Relaxed structures from a DFT study of atomic N adsorbed on Ru(0001) precovered with 11.8 O per nm²

They can include metastable forms and reference structures, such as a clean host or a free molecule. Learned potentials proposed many of the starting structures, and made any amorphous part.

A slab (NO12Ru64), relaxed in rev-vdW-DF2 with the first 32 atoms held:
77
Lattice="10.8425 0 0 -5.4212 9.3898 0 0 0 20" pbc="T T F"
Ru 0 1.565 6
Ru 2.711 1.565 6
Ru 5.421 1.565 6
Ru 8.132 1.565 6
Ru -1.355 3.912 6
Ru 1.355 3.912 6
Ru 4.066 3.912 6
Ru 6.777 3.912 6
Ru -2.711 6.26 6
Ru 0 6.26 6
Ru 2.711 6.26 6
Ru 5.421 6.26 6
Ru -4.066 8.607 6
Ru -1.355 8.607 6
Ru 1.355 8.607 6
Ru 4.066 8.607 6
Ru 1.355 0.783 8.138
Ru 4.066 0.783 8.138
Ru 6.777 0.783 8.138
Ru 9.487 0.783 8.138
Ru 0 3.13 8.138
Ru 2.711 3.13 8.138
Ru 5.421 3.13 8.138
Ru 8.132 3.13 8.138
Ru -1.355 5.477 8.138
Ru 1.355 5.477 8.138
Ru 4.066 5.477 8.138
Ru 6.777 5.477 8.138
Ru -2.711 7.825 8.138
Ru 0 7.825 8.138
Ru 2.711 7.825 8.138
Ru 5.421 7.825 8.138
Ru -0.007 1.563 10.258
Ru 2.73 1.583 10.263
Ru 5.404 1.575 10.266
Ru 8.137 1.569 10.259
Ru -1.357 3.905 10.278
Ru 1.372 3.932 10.267
Ru 4.061 3.915 10.293
Ru 6.754 3.928 10.267
Ru -2.738 6.246 10.255
Ru 0.026 6.244 10.255
Ru 2.705 6.234 10.264
Ru 5.421 6.234 10.265
Ru -4.078 8.615 10.278
Ru -1.354 8.636 10.257
Ru 1.354 8.612 10.283
Ru 4.059 8.618 10.262
Ru 1.278 0.719 12.412
Ru 6.854 0.725 12.421
Ru -0.09 3.093 12.414
Ru 8.219 3.103 12.425
Ru -1.354 5.472 12.411
Ru -2.715 7.822 12.407
Ru -0.003 7.821 12.413
Ru 2.697 7.905 12.423
Ru 5.436 7.921 12.413
Ru 4.074 0.76 12.468
Ru 2.683 3.109 12.487
Ru 5.447 3.092 12.492
Ru 1.34 5.492 12.473
Ru 4.066 5.515 12.485
Ru 6.793 5.495 12.467
Ru 9.489 0.792 12.663
O 2.621 1.498 13.648
N 5.518 1.484 13.579
O 1.255 3.865 13.646
O 5.434 6.369 13.647
O 4.057 3.915 13.695
O 6.88 3.876 13.655
O -2.689 6.268 13.661
O -0.018 6.265 13.662
O 2.695 6.355 13.667
O -1.355 8.572 13.662
O -1.355 2.449 13.838
O -5.338 9.336 13.833
O 2.649 9.329 13.837

A slab (NO12Ru64), relaxed in rev-vdW-DF2 with the first 32 atoms held:
77
Lattice="10.8425 0 0 -5.4212 9.3898 0 0 0 20" pbc="T T F"
Ru 0 1.565 6
Ru 2.711 1.565 6
Ru 5.421 1.565 6
Ru 8.132 1.565 6
Ru -1.355 3.912 6
Ru 1.355 3.912 6
Ru 4.066 3.912 6
Ru 6.777 3.912 6
Ru -2.711 6.26 6
Ru 0 6.26 6
Ru 2.711 6.26 6
Ru 5.421 6.26 6
Ru -4.066 8.607 6
Ru -1.355 8.607 6
Ru 1.355 8.607 6
Ru 4.066 8.607 6
Ru 1.355 0.783 8.138
Ru 4.066 0.783 8.138
Ru 6.777 0.783 8.138
Ru 9.487 0.783 8.138
Ru 0 3.13 8.138
Ru 2.711 3.13 8.138
Ru 5.421 3.13 8.138
Ru 8.132 3.13 8.138
Ru -1.355 5.477 8.138
Ru 1.355 5.477 8.138
Ru 4.066 5.477 8.138
Ru 6.777 5.477 8.138
Ru -2.711 7.825 8.138
Ru 0 7.825 8.138
Ru 2.711 7.825 8.138
Ru 5.421 7.825 8.138
Ru 2.723 1.558 10.243
Ru 5.399 1.561 10.245
Ru -1.362 8.628 10.245
Ru 4.06 8.621 10.25
Ru -0.009 1.571 10.273
Ru 8.131 1.568 10.271
Ru -1.359 3.916 10.271
Ru 1.344 3.925 10.27
Ru 4.061 3.914 10.309
Ru 6.772 3.922 10.267
Ru -2.721 6.259 10.267
Ru 0.003 6.255 10.268
Ru 2.702 6.259 10.254
Ru 5.422 6.257 10.253
Ru -4.071 8.62 10.305
Ru 1.347 8.619 10.304
Ru 1.357 0.761 12.417
Ru 6.774 0.76 12.417
Ru 2.732 3.138 12.418
Ru 5.396 3.141 12.419
Ru 4.066 5.452 12.439
Ru -2.734 7.839 12.416
Ru 0.018 7.84 12.414
Ru 2.694 7.829 12.433
Ru 5.435 7.829 12.432
Ru 9.482 0.749 12.459
Ru 4.059 0.781 12.455
Ru -0.009 3.135 12.509
Ru 8.137 3.133 12.508
Ru -1.357 5.471 12.504
Ru 1.382 5.49 12.465
Ru 6.744 5.49 12.467
O 5.424 1.564 13.65
N 4.065 8.57 13.586
O 0.036 1.495 13.677
O 8.09 1.495 13.682
O 2.704 1.566 13.658
O -1.358 3.914 13.741
O 1.435 3.916 13.68
O 6.696 3.914 13.682
O -2.756 6.319 13.672
O 0.044 6.322 13.671
O 2.736 6.252 13.682
O 5.394 6.251 13.688
O -1.356 8.604 13.655

A slab (NO12Ru64), relaxed in rev-vdW-DF2 with the first 32 atoms held:
77
Lattice="10.8425 0 0 -5.4212 9.3898 0 0 0 20" pbc="T T F"
Ru 0 1.565 6
Ru 2.711 1.565 6
Ru 5.421 1.565 6
Ru 8.132 1.565 6
Ru -1.355 3.912 6
Ru 1.355 3.912 6
Ru 4.066 3.912 6
Ru 6.777 3.912 6
Ru -2.711 6.26 6
Ru 0 6.26 6
Ru 2.711 6.26 6
Ru 5.421 6.26 6
Ru -4.066 8.607 6
Ru -1.355 8.607 6
Ru 1.355 8.607 6
Ru 4.066 8.607 6
Ru 1.355 0.783 8.138
Ru 4.066 0.783 8.138
Ru 6.777 0.783 8.138
Ru 9.487 0.783 8.138
Ru 0 3.13 8.138
Ru 2.711 3.13 8.138
Ru 5.421 3.13 8.138
Ru 8.132 3.13 8.138
Ru -1.355 5.477 8.138
Ru 1.355 5.477 8.138
Ru 4.066 5.477 8.138
Ru 6.777 5.477 8.138
Ru -2.711 7.825 8.138
Ru 0 7.825 8.138
Ru 2.711 7.825 8.138
Ru 5.421 7.825 8.138
Ru 4.052 3.909 10.249
Ru 6.783 3.909 10.249
Ru -0.006 6.284 10.246
Ru -1.341 8.6 10.243
Ru 1.33 8.605 10.249
Ru 0.001 1.567 10.274
Ru 2.699 1.579 10.271
Ru 5.416 1.568 10.309
Ru 8.129 1.572 10.272
Ru -1.367 3.908 10.266
Ru 1.36 3.905 10.268
Ru -2.716 6.265 10.306
Ru 2.709 6.261 10.305
Ru 5.41 6.264 10.253
Ru -4.083 8.616 10.273
Ru 4.076 8.61 10.267
Ru 4.088 0.793 12.418
Ru 6.749 0.795 12.424
Ru 5.422 3.11 12.43
Ru -1.381 5.495 12.414
Ru 1.371 5.494 12.411
Ru 4.051 5.491 12.428
Ru 6.799 5.486 12.425
Ru -2.706 7.802 12.414
Ru 2.708 7.812 12.428
Ru 1.35 0.791 12.512
Ru 9.492 0.768 12.509
Ru -0.002 3.132 12.503
Ru 8.1 3.149 12.466
Ru 2.734 3.152 12.467
Ru -0.014 7.829 12.457
Ru 5.408 7.797 12.458
O 0 6.255 13.648
N 4.024 8.531 13.62
O 0.002 1.572 13.742
O 2.786 1.578 13.674
O 8.052 1.573 13.68
O 4.088 3.93 13.664
O 6.75 3.921 13.678
O -1.401 3.974 13.673
O 1.402 3.977 13.68
O 5.425 6.227 13.666
O -4.035 8.545 13.672
O -1.366 8.621 13.665
O 1.337 8.626 13.665

A slab (O12Ru64), relaxed in rev-vdW-DF2 with the first 32 atoms held:
76
Lattice="10.8425 0 0 -5.4212 9.3898 0 0 0 20" pbc="T T F"
Ru 0 1.565 6
Ru 2.711 1.565 6
Ru 5.421 1.565 6
Ru 8.132 1.565 6
Ru -1.355 3.912 6
Ru 1.355 3.912 6
Ru 4.066 3.912 6
Ru 6.777 3.912 6
Ru -2.711 6.26 6
Ru 0 6.26 6
Ru 2.711 6.26 6
Ru 5.421 6.26 6
Ru -4.066 8.607 6
Ru -1.355 8.607 6
Ru 1.355 8.607 6
Ru 4.066 8.607 6
Ru 1.355 0.783 8.138
Ru 4.066 0.783 8.138
Ru 6.777 0.783 8.138
Ru 9.487 0.783 8.138
Ru 0 3.13 8.138
Ru 2.711 3.13 8.138
Ru 5.421 3.13 8.138
Ru 8.132 3.13 8.138
Ru -1.355 5.477 8.138
Ru 1.355 5.477 8.138
Ru 4.066 5.477 8.138
Ru 6.777 5.477 8.138
Ru -2.711 7.825 8.138
Ru 0 7.825 8.138
Ru 2.711 7.825 8.138
Ru 5.421 7.825 8.138
Ru -1.358 8.63 10.242
Ru -0.006 1.564 10.26
Ru 2.729 1.577 10.252
Ru 5.404 1.578 10.284
Ru 8.137 1.566 10.251
Ru -1.362 3.903 10.285
Ru 1.371 3.928 10.27
Ru 4.06 3.915 10.277
Ru 6.762 3.921 10.258
Ru 0.025 6.246 10.261
Ru 2.702 6.238 10.265
Ru 5.42 6.234 10.278
Ru -2.736 6.251 10.259
Ru -4.071 8.615 10.289
Ru 1.361 8.608 10.261
Ru 4.063 8.61 10.267
Ru 6.818 0.727 12.345
Ru 1.277 0.721 12.425
Ru 4.11 0.774 12.416
Ru -0.093 3.098 12.416
Ru 5.438 3.084 12.421
Ru 8.197 3.082 12.418
Ru -1.357 5.479 12.411
Ru -2.713 7.825 12.424
Ru 0.002 7.859 12.399
Ru 2.683 7.915 12.424
Ru 5.435 7.927 12.423
Ru 2.703 3.104 12.468
Ru 1.341 5.493 12.469
Ru 4.064 5.509 12.487
Ru 6.8 5.483 12.472
Ru 9.491 0.789 12.66
O 2.684 1.486 13.616
O 6.824 3.809 13.642
O 1.27 3.857 13.639
O -0.014 6.291 13.645
O 5.436 6.364 13.642
O 4.103 3.858 13.675
O -2.683 6.263 13.671
O 2.701 6.367 13.66
O -1.319 8.642 13.661
O 7.983 0 13.808
O -1.363 2.444 13.833
O -5.344 9.342 13.845
